Relaxed structures: Fm-3m SrF2(110) on Pbcn MgTe2O5(110)

3 cells of SrF2(110) on 1 of MgTe2O5(110), with [001] along [001]; the film is strained by +4.6% and +2.9% in the plane and −3.1% along its normal. The learned potential PET-MAD placed the film on the substrate, for up to three pairs of terminations. DFT then relaxed up to 6 Å on each side of the interface, with the rest of the substrate held and the rest of the film rigid, and the same atoms of each slab alone.

The interface (54 F, 16 Mg, 80 O, 27 Sr and 32 Te atoms), relaxed in r2SCAN+rVV10:
209
Lattice="5.9394 0 0 0 12.8125 0 0 0 56" pbc="T T F"
O 5.033 2.162 7.515
O 4.38 5.747 7.479
O 3.872 8.57 7.515
O 4.528 12.153 7.481
Mg 4.424 3.891 8.079
Mg 4.486 10.297 8.08
Te 5.604 0.608 8.318
Te 3.306 7.014 8.32
O 2.667 3.514 8.882
O 0.304 9.923 8.883
O 5.152 4.279 9.902
O 3.75 10.682 9.9
O 4.622 0.672 10.022
O 4.297 7.09 10.02
Te 0.034 5.898 10.368
Te 2.935 12.303 10.367
Te 2.901 3.342 10.7
Te 0.069 9.751 10.701
O 1.518 1.948 10.922
O 1.449 8.354 10.924
O 1.851 4.83 11.207
O 1.12 11.24 11.205
Te 0.036 2.204 12.244
O 5.618 5.855 12.202
Te 2.933 8.611 12.244
O 3.293 12.257 12.201
O 0.307 0.555 13.064
O 2.661 6.961 13.063
Mg 1.485 5.295 13.184
Mg 1.485 11.702 13.184
O 1.09 3.225 13.438
O 1.88 9.631 13.438
O 4.059 1.948 13.603
O 4.85 8.354 13.603
Mg 4.455 6.284 13.857
Mg 4.455 12.69 13.857
O 3.265 4.608 14.016
O 5.644 11.014 14.016
Te 3.004 2.942 14.785
O 0.295 5.761 14.802
Te 5.905 9.349 14.785
O 2.674 12.167 14.802
O 4.85 0.397 15.878
O 4.059 6.804 15.878
O 4.455 3.219 16.136
O 4.455 9.625 16.136
Te 5.905 1.86 16.372
Te 3.004 8.267 16.372
Te 0.035 5.653 16.633
Te 2.935 12.06 16.633
O 1.485 4.295 16.869
O 1.485 10.701 16.869
O 1.88 0.71 17.127
O 1.09 7.117 17.127
O 5.644 1.753 18.203
Te 2.935 4.572 18.22
O 3.265 8.159 18.203
Te 0.035 10.978 18.22
O 2.674 2.906 18.989
O 0.295 9.312 18.989
Mg 1.485 1.23 19.147
Mg 1.485 7.636 19.147
O 1.88 5.566 19.401
O 1.09 11.972 19.401
O 4.85 4.289 19.566
O 4.059 10.695 19.566
Mg 4.455 2.218 19.821
Mg 4.455 8.625 19.821
O 3.265 0.542 19.979
O 5.644 6.949 19.979
Te 5.905 5.283 20.748
Te 3.004 11.69 20.748
O 0.295 1.695 20.765
O 2.674 8.102 20.765
O 4.059 2.738 21.841
O 4.85 9.145 21.841
O 4.455 5.56 22.099
O 4.455 11.966 22.099
Te 3.004 4.202 22.335
Te 5.905 10.608 22.335
Te 0.035 1.588 22.596
Te 2.935 7.994 22.596
O 1.485 0.23 22.832
O 1.485 6.636 22.832
O 1.09 3.051 23.09
O 1.88 9.457 23.09
Te 2.935 0.506 24.183
O 3.265 4.094 24.166
Te 0.035 6.913 24.183
O 5.644 10.5 24.166
O 0.295 5.247 24.952
O 2.674 11.653 24.952
Mg 1.485 3.571 25.11
Mg 1.485 9.977 25.11
O 1.88 1.501 25.365
O 1.09 7.907 25.365
O 4.85 0.224 25.53
O 4.059 6.63 25.53
Mg 4.453 4.547 25.77
Mg 4.465 10.968 25.797
O 5.643 2.876 25.934
O 3.268 9.299 25.943
Te 5.908 1.222 26.725
O 2.696 3.985 26.722
Te 2.979 7.622 26.7
O 0.346 10.477 26.789
O 4.866 5.047 27.752
O 4.155 11.45 27.927
O 4.444 1.504 28.086
O 4.404 7.884 28.063
Te 5.864 6.535 28.275
Te 3.067 0.14 28.424
Te 2.962 3.941 28.559
Te 0.006 10.363 28.616
O 1.495 2.573 28.799
O 1.925 5.466 28.946
O 1.645 8.995 28.858
O 0.921 11.85 29.245
O 5.56 6.38 30.1
O 3.29 0.098 30.247
Te 2.964 8.983 30.249
Te 0.426 2.862 30.49
Mg 1.344 5.889 30.932
O 2.559 7.413 31.146
O 1.812 3.926 31.183
Mg 1.511 12.235 31.207
O 0.95 1.371 31.403
O 2.157 10.211 31.392
F 5.29 3.618 32.324
F 0.018 11.831 32.401
Sr 3.297 2.169 32.673
F 0.683 6.011 32.705
Sr 4.188 6.254 32.791
F 4.912 8.555 32.911
F 2.563 12.659 32.906
Sr 3.979 10.732 33.022
F 3.132 4.301 33.761
F 4.845 1.572 34.435
F 2.582 6.878 34.545
Sr 0.834 4.302 34.577
F 1.892 2.046 34.691
Sr 0.743 8.45 34.712
F 2.268 10.472 34.692
Sr 0.732 12.699 34.699
F 5.412 6.322 34.946
F 5.351 10.618 34.942
Sr 3.667 2.053 36.598
F 5.199 4.05 36.56
F 2.216 4.268 36.633
F 2.235 12.706 36.644
Sr 3.685 6.339 36.664
F 2.203 8.477 36.743
F 5.124 8.467 36.684
Sr 3.67 10.57 36.748
F 5.135 12.757 36.701
F 5.179 2.05 38.646
F 2.145 2.051 38.645
Sr 0.693 4.186 38.646
F 2.145 6.322 38.645
F 5.179 6.321 38.646
Sr 0.693 8.457 38.646
F 2.145 10.593 38.645
F 5.179 10.592 38.646
Sr 0.693 12.728 38.646
Sr 3.663 2.051 40.623
F 2.209 4.185 40.624
F 5.115 4.187 40.623
Sr 3.663 6.322 40.623
F 2.209 8.456 40.624
F 5.115 8.458 40.623
Sr 3.663 10.592 40.623
F 2.209 12.727 40.624
F 5.115 12.729 40.623
F 5.179 2.05 42.602
F 2.145 2.051 42.601
Sr 0.693 4.186 42.601
F 2.145 6.322 42.601
F 5.179 6.321 42.602
Sr 0.693 8.457 42.601
F 2.145 10.593 42.601
F 5.179 10.592 42.602
Sr 0.693 12.728 42.601
Sr 3.663 2.053 44.55
F 2.209 4.185 44.59
F 5.12 4.184 44.59
Sr 3.663 6.324 44.55
F 2.209 8.456 44.59
F 5.12 8.455 44.59
Sr 3.663 10.595 44.55
F 2.209 12.726 44.59
F 5.12 12.726 44.59
F 2.139 2.049 46.531
F 5.184 2.047 46.531
F 2.139 6.32 46.531
F 5.184 6.318 46.531
F 2.139 10.591 46.531
F 5.184 10.589 46.531
Sr 0.693 4.183 46.633
Sr 0.693 8.454 46.633
Sr 0.693 12.725 46.633
Sr 3.662 2.046 48.368
Sr 3.662 6.317 48.368
Sr 3.662 10.588 48.368
F 2.319 4.183 48.493
F 5.006 4.182 48.492
F 2.319 8.454 48.493
F 5.006 8.453 48.492
F 2.319 12.725 48.493
F 5.006 12.723 48.492

The strained slab of Fm-3m SrF2(110) alone (54 F and 27 Sr atoms), relaxed in r2SCAN+rVV10:
81
Lattice="5.9394 0 0 0 12.8125 0 0 0 28.8" pbc="T T F"
F 2.321 4.186 6.531
F 5.008 4.185 6.532
F 2.321 8.455 6.532
F 5.007 8.458 6.53
F 2.322 12.728 6.531
F 5.007 12.726 6.531
Sr 3.664 2.049 6.655
Sr 3.663 6.32 6.656
Sr 3.665 10.591 6.656
Sr 0.695 4.187 8.389
Sr 0.694 8.457 8.388
Sr 0.695 12.729 8.387
F 2.142 2.052 8.492
F 5.187 2.051 8.492
F 2.141 6.322 8.493
F 5.187 6.322 8.492
F 2.141 10.594 8.492
F 5.188 10.592 8.492
F 2.209 4.187 10.435
F 5.12 4.189 10.435
F 2.209 8.459 10.435
F 5.12 8.459 10.436
F 2.21 12.729 10.435
F 5.12 12.729 10.435
Sr 3.664 2.054 10.475
Sr 3.664 6.326 10.475
Sr 3.664 10.596 10.475
F 2.146 2.054 12.423
F 5.18 2.053 12.423
Sr 0.694 4.189 12.423
F 2.146 6.325 12.423
F 5.18 6.324 12.423
Sr 0.694 8.46 12.423
F 2.146 10.596 12.423
F 5.18 10.595 12.423
Sr 0.694 12.731 12.423
Sr 3.664 2.054 14.401
F 2.21 4.188 14.401
F 5.116 4.19 14.401
Sr 3.664 6.325 14.401
F 2.21 8.459 14.401
F 5.116 8.461 14.401
Sr 3.664 10.596 14.401
F 2.21 12.73 14.401
F 5.116 12.732 14.401
F 2.146 2.054 16.379
F 5.18 2.053 16.379
Sr 0.694 4.189 16.379
F 2.146 6.325 16.379
F 5.18 6.324 16.379
Sr 0.694 8.46 16.379
F 2.146 10.596 16.379
F 5.18 10.595 16.379
Sr 0.694 12.731 16.379
Sr 3.664 2.056 18.328
Sr 3.664 6.327 18.328
Sr 3.664 10.598 18.328
F 2.21 4.188 18.368
F 5.121 4.188 18.368
F 2.21 8.459 18.368
F 5.121 8.458 18.368
F 2.21 12.729 18.368
F 5.121 12.729 18.368
F 2.14 2.052 20.309
F 5.185 2.05 20.309
F 2.14 6.323 20.309
F 5.185 6.321 20.309
F 2.14 10.594 20.309
F 5.185 10.592 20.309
Sr 0.694 4.186 20.411
Sr 0.694 8.457 20.411
Sr 0.694 12.728 20.411
Sr 3.663 2.049 22.146
Sr 3.663 6.32 22.146
Sr 3.663 10.591 22.146
F 2.32 4.186 22.27
F 5.007 4.185 22.27
F 2.32 8.457 22.27
F 5.007 8.456 22.27
F 2.32 12.728 22.27
F 5.007 12.726 22.27
